Relaxed structures: Fm-3m Pb(110) on Cmcm InI(010)

4 cells of Pb(110) on 3 of InI(010), with [001] along [100]; the film is strained by +0.7% and −2.2% in the plane and +1.5% along its normal. The learned potential PET-MAD placed the film on the substrate, for up to three pairs of terminations. DFT then relaxed up to 6 Å on each side of the interface, with the rest of the substrate held and the rest of the film rigid, and the same atoms of each slab alone.

The interface (I24In24Pb28), relaxed in r2SCAN+rVV10:
76
Lattice="0 4.8519 0 -14.133 0 0 0 0 50.4" pbc="T T F"
In -12.947 4.851 7.324
In -8.236 4.851 7.324
In -3.525 4.851 7.324
I -10.589 2.431 7.897
I -5.878 2.431 7.897
I -1.167 2.431 7.897
I -12.952 0 10.533
I -8.241 0 10.533
I -3.53 0 10.533
In -10.606 2.416 11.112
In -5.895 2.416 11.112
In -1.184 2.416 11.112
In -12.955 2.426 13.627
In -8.244 2.426 13.627
In -3.533 2.426 13.627
I -10.6 0 14.215
I -5.889 0 14.215
I -1.178 0 14.215
I -12.955 2.426 16.835
I -8.244 2.426 16.835
I -3.533 2.426 16.835
In -10.6 0 17.423
In -5.889 0 17.423
In -1.178 0 17.423
In -12.955 0 19.942
In -8.244 0 19.942
In -3.533 0 19.942
I -10.6 2.426 20.53
I -5.889 2.426 20.53
I -1.178 2.426 20.53
I -12.955 0 23.149
I -8.244 0 23.149
I -3.533 0 23.149
In -10.6 2.426 23.737
In -5.889 2.426 23.737
In -1.178 2.426 23.737
In -12.952 2.462 26.198
In -8.253 2.457 26.203
In -3.534 2.454 26.212
I -10.607 0.038 26.844
I -1.175 0.036 26.846
I -5.897 0.035 26.855
I -12.959 2.532 29.409
I -8.255 2.523 29.401
I -3.539 2.52 29.402
In -10.609 0.172 30.093
In -1.179 0.22 30.073
In -5.9 0.268 30.069
Pb -5.592 3.206 32.845
Pb -9.102 3.248 32.891
Pb -2.038 3.224 32.86
Pb -12.659 3.255 32.913
Pb -3.81 0.78 34.308
Pb -7.357 0.807 34.357
Pb -0.27 0.833 34.385
Pb -10.885 0.854 34.388
Pb -5.563 3.248 36.13
Pb -2.073 3.247 36.147
Pb -12.646 3.26 36.201
Pb -9.103 3.255 36.18
Pb -10.882 0.831 37.98
Pb -7.348 0.831 37.98
Pb -3.815 0.831 37.98
Pb -0.282 0.831 37.98
Pb -12.643 3.257 39.736
Pb -9.11 3.257 39.736
Pb -5.577 3.257 39.736
Pb -2.043 3.257 39.736
Pb -10.887 0.827 41.583
Pb -7.354 0.827 41.583
Pb -3.821 0.827 41.583
Pb -0.287 0.827 41.583
Pb -12.65 3.255 43.099
Pb -9.117 3.255 43.099
Pb -5.583 3.255 43.099
Pb -2.05 3.255 43.099

The strained slab of Fm-3m Pb(110) alone (Pb28), relaxed in r2SCAN+rVV10:
28
Lattice="0 4.8519 0 -14.133 0 0 0 0 24" pbc="T T F"
Pb -12.653 3.301 6.897
Pb -9.12 3.301 6.897
Pb -5.586 3.301 6.897
Pb -2.053 3.301 6.897
Pb -10.885 0.874 8.393
Pb -7.352 0.874 8.393
Pb -3.819 0.874 8.393
Pb -0.285 0.874 8.393
Pb -12.649 3.302 10.179
Pb -9.116 3.302 10.179
Pb -5.582 3.302 10.179
Pb -2.049 3.302 10.179
Pb -10.882 0.876 12.009
Pb -7.349 0.876 12.009
Pb -3.816 0.876 12.009
Pb -0.283 0.876 12.009
Pb -12.644 3.303 13.765
Pb -9.111 3.303 13.765
Pb -5.578 3.303 13.765
Pb -2.044 3.303 13.765
Pb -10.888 0.872 15.613
Pb -7.355 0.872 15.613
Pb -3.821 0.872 15.613
Pb -0.288 0.872 15.613
Pb -12.651 3.3 17.128
Pb -9.118 3.3 17.128
Pb -5.584 3.3 17.128
Pb -2.051 3.3 17.128
